Relaxed structures: ZnNi2Se4

In ZnNi2Se4, one Zn atom in 4 was replaced by Al, Ga or In. All runs used one cell of 28 atoms, in which the atoms and the lattice relaxed.

ZnNi2Se4 (I41/amd), relaxed in r2SCAN:
{"group": "I4_1/amd", "origin": 2, "cell": {"a": 7.224, "c": 10.199}, "sites": [["Ni", "8d", 0, 0, 0.5], ["Se", "16h", 0, 0.0264, 0.2628], ["Zn", "4a", 0, 0.25, 0.875]]}

ZnNi2Se4 (I41/amd), relaxed in PBEsol:
{"group": "I4_1/amd", "origin": 2, "cell": {"a": 7.165, "c": 10.104}, "sites": [["Ni", "8d", 0, 0, 0.5], ["Se", "16h", 0, 0.0283, 0.2636], ["Zn", "4a", 0, 0.25, 0.875]]}

Al substituting for Zn in ZnNi2Se4 (I41/amd), 1 in 4, relaxed in r2SCAN:
{"group": "P-4m2", "cell": {"a": 7.223, "c": 10.237}, "sites": [["Al", "1a", 0, 0, 0], ["Ni", "4j", 0, 0.2489, 0.3754], ["Ni", "4k", 0.2521, 0.5, 0.1232], ["Se", "4j", 0, 0.2239, 0.6117], ["Se", "4j", 0, 0.2731, 0.1357], ["Se", "4k", 0.2236, 0.5, 0.3606], ["Se", "4k", 0.2763, 0.5, 0.8876], ["Zn", "1c", 0.5, 0.5, 0.5], ["Zn", "2g", 0, 0.5, 0.7494]]}

Al substituting for Zn in ZnNi2Se4 (I41/amd), 1 in 4, relaxed in PBEsol:
{"group": "P-4m2", "cell": {"a": 7.165, "c": 10.139}, "sites": [["Al", "1a", 0, 0, 0], ["Ni", "4j", 0, 0.2491, 0.3754], ["Ni", "4k", 0.2516, 0.5, 0.1237], ["Se", "4j", 0, 0.2219, 0.6109], ["Se", "4j", 0, 0.2762, 0.1376], ["Se", "4k", 0.2219, 0.5, 0.3603], ["Se", "4k", 0.2782, 0.5, 0.8885], ["Zn", "1c", 0.5, 0.5, 0.5], ["Zn", "2g", 0, 0.5, 0.7496]]}

Ga substituting for Zn in ZnNi2Se4 (I41/amd), 1 in 4, relaxed in r2SCAN:
{"group": "P-4m2", "cell": {"a": 7.228, "c": 10.241}, "sites": [["Ga", "1a", 0, 0, 0], ["Ni", "4j", 0, 0.2492, 0.376], ["Ni", "4k", 0.2525, 0.5, 0.1238], ["Se", "4j", 0, 0.2239, 0.6119], ["Se", "4j", 0, 0.2764, 0.1378], ["Se", "4k", 0.2236, 0.5, 0.3609], ["Se", "4k", 0.2758, 0.5, 0.8877], ["Zn", "1c", 0.5, 0.5, 0.5], ["Zn", "2g", 0, 0.5, 0.7495]]}

Ga substituting for Zn in ZnNi2Se4 (I41/amd), 1 in 4, relaxed in PBEsol:
{"group": "P-4m2", "cell": {"a": 7.173, "c": 10.144}, "sites": [["Ga", "1a", 0, 0, 0], ["Ni", "4j", 0, 0.2494, 0.376], ["Ni", "4k", 0.252, 0.5, 0.1243], ["Se", "4j", 0, 0.2218, 0.6111], ["Se", "4j", 0, 0.2796, 0.1396], ["Se", "4k", 0.2218, 0.5, 0.3606], ["Se", "4k", 0.2779, 0.5, 0.8886], ["Zn", "1c", 0.5, 0.5, 0.5], ["Zn", "2g", 0, 0.5, 0.7496]]}

In substituting for Zn in ZnNi2Se4 (I41/amd), 1 in 4, relaxed in r2SCAN:
{"group": "P-4m2", "cell": {"a": 7.278, "c": 10.313}, "sites": [["In", "1a", 0, 0, 0], ["Ni", "4j", 0, 0.2506, 0.3793], ["Ni", "4k", 0.2549, 0.5, 0.127], ["Se", "4j", 0, 0.2226, 0.6125], ["Se", "4j", 0, 0.2876, 0.1467], ["Se", "4k", 0.225, 0.5, 0.3649], ["Se", "4k", 0.275, 0.5, 0.8888], ["Zn", "1c", 0.5, 0.5, 0.5], ["Zn", "2g", 0, 0.5, 0.7492]]}

In substituting for Zn in ZnNi2Se4 (I41/amd), 1 in 4, relaxed in PBEsol:
{"group": "P-4m2", "cell": {"a": 7.221, "c": 10.211}, "sites": [["In", "1a", 0, 0, 0], ["Ni", "4j", 0, 0.2508, 0.3793], ["Ni", "4k", 0.2546, 0.5, 0.1272], ["Se", "4j", 0, 0.2203, 0.6121], ["Se", "4j", 0, 0.2903, 0.1481], ["Se", "4k", 0.2231, 0.5, 0.3645], ["Se", "4k", 0.2772, 0.5, 0.8899], ["Zn", "1c", 0.5, 0.5, 0.5], ["Zn", "2g", 0, 0.5, 0.7498]]}
